Relaxed structures from a DFT study of V in place of Nb at the 180° domain wall on (11-20) in R3c LiNbO3

They can include metastable forms and reference structures, such as a clean host or a free molecule. Learned potentials proposed many of the starting structures, and made any amorphous part.

The defect with the wall at one place (Li44Nb43O132V), relaxed in r2SCAN+rVV10:
220
Lattice="9.2254 2.9541 0 -9.2254 5.9081 0 4.6119 1.4767 28.1051" pbc="T T T"
O -1.569 2.266 0.289
O 3.048 4.901 0.336
O -6.181 5.221 0.29
O -1.565 7.854 0.335
O 3.148 2.052 0.624
O -1.464 5.005 0.625
Nb 4.095 3.55 1.241
Nb -0.519 6.504 1.242
Nb -2.81 3.522 1.302
Li 0.187 3.575 1.327
Li 7.056 3.583 1.293
Nb -7.421 6.475 1.303
Li -4.425 6.528 1.325
Li 2.443 6.538 1.294
O 5.471 4.989 1.958
O 0.859 7.942 1.956
O 5.451 2.276 2.212
O 0.839 5.23 2.213
O 0.879 1.933 2.264
O -3.733 4.888 2.264
O -1.421 3.397 2.824
O -6.034 6.351 2.825
O 3.188 3.761 2.929
O -1.425 6.716 2.929
O 7.785 3.51 3.166
O 3.173 6.464 3.168
Nb -0.524 2.042 3.83
Nb 6.385 2.045 3.834
Li 2.5 2.083 3.825
Nb -5.136 4.997 3.832
Li -2.116 5.037 3.819
Nb 1.775 4.997 3.834
Li 4.766 4.98 3.843
Li 0.155 7.937 3.838
O 0.887 3.488 4.503
O -3.726 6.443 4.505
O 0.88 0.77 4.739
O -3.735 3.723 4.739
O 5.515 3.388 4.846
O 0.902 6.345 4.841
O 3.205 4.875 5.409
O -1.409 7.835 5.406
O -1.413 2.261 5.477
O -6.027 5.212 5.478
O 3.196 2.012 5.734
O -1.423 4.971 5.725
Nb 1.771 0.579 6.394
Nb -2.84 3.535 6.392
Li 0.165 3.528 6.391
Nb 4.081 3.533 6.396
Li 7.082 3.538 6.392
Li -4.443 6.491 6.401
Nb -0.534 6.491 6.383
Li 2.476 6.491 6.38
O 5.513 4.969 7.06
O 0.896 7.92 7.061
O 5.507 2.253 7.322
O 0.884 5.192 7.29
O 0.894 1.915 7.384
O -3.717 4.868 7.388
O -1.41 3.389 7.962
O -6.023 6.34 7.963
O -1.416 6.675 8.04
O 3.209 3.727 8.052
O 7.818 3.493 8.292
O 3.203 6.439 8.289
Nb 1.756 5.018 8.939
Li 4.789 5.005 8.948
Nb -0.528 2.055 8.956
Li 2.487 2.058 8.961
Nb -5.145 5.005 8.956
Li -2.126 5.006 8.955
Nb -2.823 7.949 8.964
Li 0.174 7.964 8.976
O 0.893 3.49 9.619
O -3.721 6.437 9.625
O 10.136 3.745 9.871
O 0.902 6.35 9.929
O 5.505 6.677 9.871
O 5.526 3.376 9.984
O 3.2 4.873 10.518
O -1.397 7.821 10.503
O 7.803 5.192 10.612
O 3.186 8.148 10.606
O -1.423 4.958 10.845
O 3.233 2.009 10.859
Li 7.082 3.476 11.546
Li 0.191 3.563 11.519
Nb 4.081 3.558 11.492
Li -4.415 6.512 11.539
Nb -0.554 6.478 11.549
Li 2.412 6.466 11.48
Nb 6.413 6.467 11.512
Nb 1.794 9.422 11.522
O 5.493 4.97 12.183
O 0.865 7.941 12.173
O 0.882 5.231 12.407
O 0.883 1.919 12.516
O 5.542 2.254 12.541
O -3.716 4.882 12.511
O -1.429 3.409 13.077
O 3.166 3.742 13.13
O -6.019 6.375 13.071
O -1.487 6.74 13.125
O 3.161 6.471 13.332
O 7.74 3.49 13.424
Li 2.509 2.09 14.001
Nb 8.697 4.948 14.01
Li -2.108 5.092 14.001
Nb 4.105 7.906 13.994
Li -0.014 7.991 14.045
V 6.293 2.058 14.094
Nb 1.779 4.996 14.094
Li 4.785 5.006 14.06
O 0.844 3.53 14.725
O -3.72 6.569 14.669
O 5.428 3.311 14.981
O 9.96 3.736 15.038
O 0.78 6.374 14.994
O 5.353 6.725 15.024
O 3.15 4.855 15.567
O -1.535 7.769 15.581
O 7.679 5.178 15.671
O 3.093 8.142 15.654
O 2.983 2.111 15.939
O -1.632 5.068 15.94
Li 8.248 3.53 16.602
Li -3.259 6.537 16.631
Li 3.702 6.497 16.604
Nb 6.657 6.532 16.574
Nb -0.329 6.601 16.591
Nb 2.024 9.474 16.556
Li 1.258 3.551 16.671
Nb 4.295 3.587 16.652
O 5.274 5.078 17.25
O 0.649 8.059 17.28
O 9.902 4.851 17.541
O 5.291 7.81 17.53
O 5.25 2.228 17.583
O 0.624 5.2 17.588
O 2.937 3.729 18.122
O -1.683 6.686 18.148
O 7.548 6.325 18.255
O 2.936 9.272 18.25
O 7.558 3.621 18.487
O 2.96 6.571 18.475
Li 3.618 2.087 19.15
Li -0.979 5.052 19.122
Nb 2.002 5.11 19.126
Nb 4.352 8.043 19.146
Nb 6.647 2.131 19.157
Li 5.963 5.09 19.156
Nb 8.966 5.074 19.158
Li 1.351 8.061 19.156
O 0.626 3.629 19.822
O -3.986 6.592 19.828
O 5.236 3.399 20.047
O 0.636 6.361 20.057
O 9.834 3.728 20.17
O 5.223 6.692 20.16
O 7.531 5.199 20.73
O 2.921 8.153 20.728
O 2.92 4.857 20.766
O -1.681 7.827 20.795
O 2.925 2.145 21.042
O -1.682 5.106 21.038
Li 1.355 3.591 21.707
Nb 4.339 3.598 21.703
Li 8.268 3.588 21.706
Li -3.27 6.547 21.722
Nb -0.268 6.544 21.72
Li 3.65 6.533 21.689
Nb 6.653 6.546 21.7
Nb 2.043 9.492 21.709
O 5.225 5.111 22.372
O 0.62 8.057 22.384
O 9.848 4.869 22.633
O 5.237 7.827 22.632
O 5.221 2.256 22.691
O 0.611 5.2 22.692
O 2.911 3.739 23.253
O -1.7 6.69 23.255
O 7.541 6.353 23.366
O 2.931 9.307 23.372
O 7.541 3.636 23.597
O 2.93 6.589 23.596
Li 3.655 2.145 24.256
Nb 6.646 2.132 24.264
Li -0.961 5.095 24.262
Nb 2.04 5.083 24.267
Li 5.926 5.05 24.276
Nb 8.947 5.091 24.266
Li 1.316 8.002 24.285
Nb 4.336 8.041 24.267
O 0.639 3.621 24.935
O -3.974 6.574 24.934
O 5.239 3.368 25.174
O 0.625 6.32 25.172
O 9.842 3.733 25.282
O 5.23 6.685 25.281
O 7.544 5.193 25.841
O 2.93 8.146 25.841
O 2.973 4.851 25.889
O -1.641 7.804 25.886
O 12.178 5.094 26.144
O 7.564 8.048 26.145
Li 1.364 3.544 26.806
Li 8.236 3.554 26.772
Nb 11.231 3.606 26.794
Li -3.248 6.497 26.805
Li 3.625 6.508 26.775
Nb 6.618 6.559 26.796
Nb 4.328 3.579 26.859
Nb -0.286 6.535 26.856
O 5.274 5.075 27.479
O 0.66 8.03 27.477
O 5.374 2.227 27.766
O 9.994 4.863 27.815
O 0.76 5.183 27.766
O 5.38 7.816 27.814

The defect with the wall at one place (Li44Nb43O132V), relaxed in r2SCAN+rVV10:
220
Lattice="9.2254 2.9541 0 -9.2254 5.9081 0 4.6119 1.4767 28.1051" pbc="T T T"
O -1.569 2.264 0.292
O 3.054 4.898 0.335
O -6.181 5.22 0.293
O -1.559 7.851 0.335
O 3.15 2.051 0.624
O -1.462 5.004 0.626
Nb 4.098 3.545 1.246
Nb -0.516 6.5 1.247
Nb -2.814 3.522 1.298
Li 0.186 3.572 1.328
Li 7.06 3.583 1.295
Nb -7.421 6.473 1.301
Li -4.425 6.525 1.325
Li 2.449 6.537 1.296
O 5.473 4.987 1.958
O 0.86 7.94 1.958
O 5.453 2.275 2.211
O 0.842 5.229 2.212
O 0.881 1.933 2.265
O -3.732 4.888 2.266
O -1.42 3.397 2.823
O -6.032 6.351 2.825
O 3.189 3.76 2.929
O -1.424 6.714 2.929
O 7.785 3.508 3.167
O 3.174 6.463 3.169
Nb -0.525 2.044 3.828
Nb 6.385 2.047 3.837
Li 2.496 2.081 3.824
Nb -5.136 4.998 3.832
Li -2.118 5.035 3.818
Nb 1.775 4.999 3.837
Li 4.768 4.984 3.842
Li 0.156 7.941 3.839
O 0.887 3.489 4.503
O -3.726 6.444 4.505
O 0.881 0.77 4.738
O -3.733 3.724 4.737
O 5.512 3.389 4.846
O 0.898 6.346 4.842
O 3.201 4.879 5.411
O -1.412 7.837 5.408
O -1.413 2.261 5.475
O -6.027 5.213 5.477
O 3.195 2.016 5.733
O -1.423 4.975 5.725
Nb 1.77 0.581 6.393
Nb -2.84 3.537 6.391
Li 0.161 3.53 6.392
Nb 4.077 3.538 6.398
Li 7.083 3.543 6.392
Li -4.449 6.492 6.4
Nb -0.536 6.494 6.386
Li 2.475 6.496 6.384
O 5.512 4.969 7.058
O 0.895 7.921 7.06
O 5.501 2.253 7.322
O 0.879 5.196 7.297
O 0.895 1.918 7.379
O -3.717 4.871 7.382
O -1.409 3.392 7.956
O -6.022 6.343 7.957
O -1.414 6.681 8.047
O 3.209 3.732 8.057
O 7.811 3.49 8.294
O 3.198 6.437 8.292
Nb 1.752 5.021 8.944
Li 4.793 5.009 8.943
Nb -0.532 2.057 8.955
Li 2.487 2.061 8.958
Nb -5.147 5.006 8.954
Li -2.122 5.008 8.956
Nb -2.831 7.955 8.961
Li 0.176 7.963 8.968
O 0.894 3.489 9.617
O -3.719 6.438 9.622
O 10.134 3.737 9.858
O 0.894 6.347 9.942
O 5.508 6.675 9.858
O 5.515 3.376 9.988
O 3.188 4.88 10.537
O -1.411 7.829 10.524
O 7.805 5.196 10.6
O 3.19 8.152 10.596
O 3.229 2.018 10.862
O -1.416 4.966 10.852
Li 7.089 3.512 11.548
Nb 11.005 3.535 11.517
Li 0.162 3.552 11.516
Nb 4.077 3.568 11.499
Li -4.441 6.497 11.531
Li 2.425 6.497 11.495
Nb 6.396 6.49 11.511
Nb -0.563 6.497 11.555
O 5.502 4.967 12.181
O 0.881 7.931 12.173
O 0.881 5.219 12.432
O 0.889 1.925 12.493
O 5.535 2.244 12.535
O -3.714 4.888 12.489
O -6.003 6.359 13.05
O -1.411 3.39 13.057
O 3.194 3.729 13.166
O -1.463 6.725 13.158
O 7.767 3.473 13.429
O 3.181 6.46 13.368
Li 2.484 2.033 14.047
Li -2.143 5.042 14.041
Nb 8.672 4.96 14.036
Nb 4.081 7.929 14.028
V 6.297 2.056 14.064
Nb 1.778 4.972 14.075
Li 4.819 5.008 14.078
Li 0.061 7.984 14.062
O 0.868 3.506 14.737
O -3.702 6.569 14.678
O 5.534 3.31 14.998
O 10.101 3.75 14.959
O 5.501 6.759 14.951
O 0.901 6.348 15.076
O 3.227 4.884 15.602
O -1.456 7.812 15.59
O 7.756 5.224 15.677
O 3.18 8.201 15.673
O 3.176 2.031 15.92
O -1.44 4.986 15.927
Li 7.085 3.539 16.511
Nb -0.523 6.515 16.546
Li 2.508 6.527 16.545
Nb 4.094 3.515 16.63
Nb 11.028 3.541 16.622
Li 0.148 3.588 16.586
Nb 6.435 6.496 16.629
Li -4.447 6.551 16.57
O 5.468 4.984 17.209
O 0.847 7.956 17.25
O 9.979 4.895 17.545
O 5.366 7.846 17.542
O 5.363 2.267 17.57
O 0.745 5.199 17.602
O 3.063 3.69 18.218
O 7.679 6.336 18.181
O -1.535 6.66 18.217
O 3.074 9.285 18.183
O 7.584 3.6 18.497
O 2.981 6.547 18.502
Nb 1.981 5.085 19.12
Nb -2.576 8.01 19.129
Li 3.673 2.052 19.195
Li -0.953 5.018 19.165
Li 5.946 5.026 19.195
Nb 8.941 5.072 19.18
Li 1.325 7.994 19.206
Nb 4.325 8.034 19.17
O 0.647 3.603 19.847
O -3.957 6.568 19.83
O 5.28 3.368 20.082
O 9.855 3.707 20.15
O 0.673 6.33 20.096
O 5.245 6.666 20.146
O 7.544 5.2 20.705
O 2.933 8.154 20.708
O 2.939 4.826 20.799
O -1.668 7.804 20.802
O 2.949 2.125 21.048
O -1.665 5.09 21.041
Li 1.368 3.607 21.722
Nb 4.339 3.614 21.704
Li 8.25 3.571 21.7
Li 3.63 6.514 21.689
Li -3.265 6.568 21.725
Nb -0.275 6.553 21.736
Nb 6.647 6.555 21.705
Nb 2.038 9.504 21.714
O 5.245 5.107 22.385
O 0.631 8.054 22.392
O 9.857 4.861 22.625
O 5.247 7.82 22.624
O 5.216 2.253 22.713
O 0.608 5.198 22.713
O 2.914 3.724 23.271
O -1.7 6.679 23.265
O 7.552 6.342 23.357
O 2.938 9.294 23.364
O 7.55 3.628 23.595
O 2.938 6.58 23.595
Li 3.667 2.136 24.252
Nb 6.639 2.132 24.257
Li 5.938 5.047 24.285
Li -0.95 5.086 24.262
Nb 2.042 5.076 24.266
Nb 8.951 5.083 24.271
Li 1.328 7.997 24.291
Nb 4.34 8.032 24.271
O 0.64 3.612 24.939
O -3.974 6.563 24.938
O 5.247 3.367 25.182
O 0.632 6.319 25.179
O 9.848 3.727 25.278
O 5.236 6.678 25.278
O 7.548 5.191 25.834
O 2.935 8.144 25.836
O 2.972 4.848 25.896
O -1.645 7.798 25.888
O 12.183 5.089 26.143
O 7.568 8.042 26.144
Li 1.364 3.545 26.809
Li 8.231 3.551 26.772
Nb 11.236 3.606 26.799
Li -3.247 6.498 26.806
Li 3.623 6.507 26.777
Nb 6.623 6.559 26.803
Nb 4.327 3.581 26.861
Nb -0.289 6.541 26.851
O 5.278 5.074 27.481
O 0.663 8.031 27.477
O 5.372 2.225 27.769
O 9.998 4.86 27.812
O 0.757 5.184 27.769
O 5.383 7.812 27.811
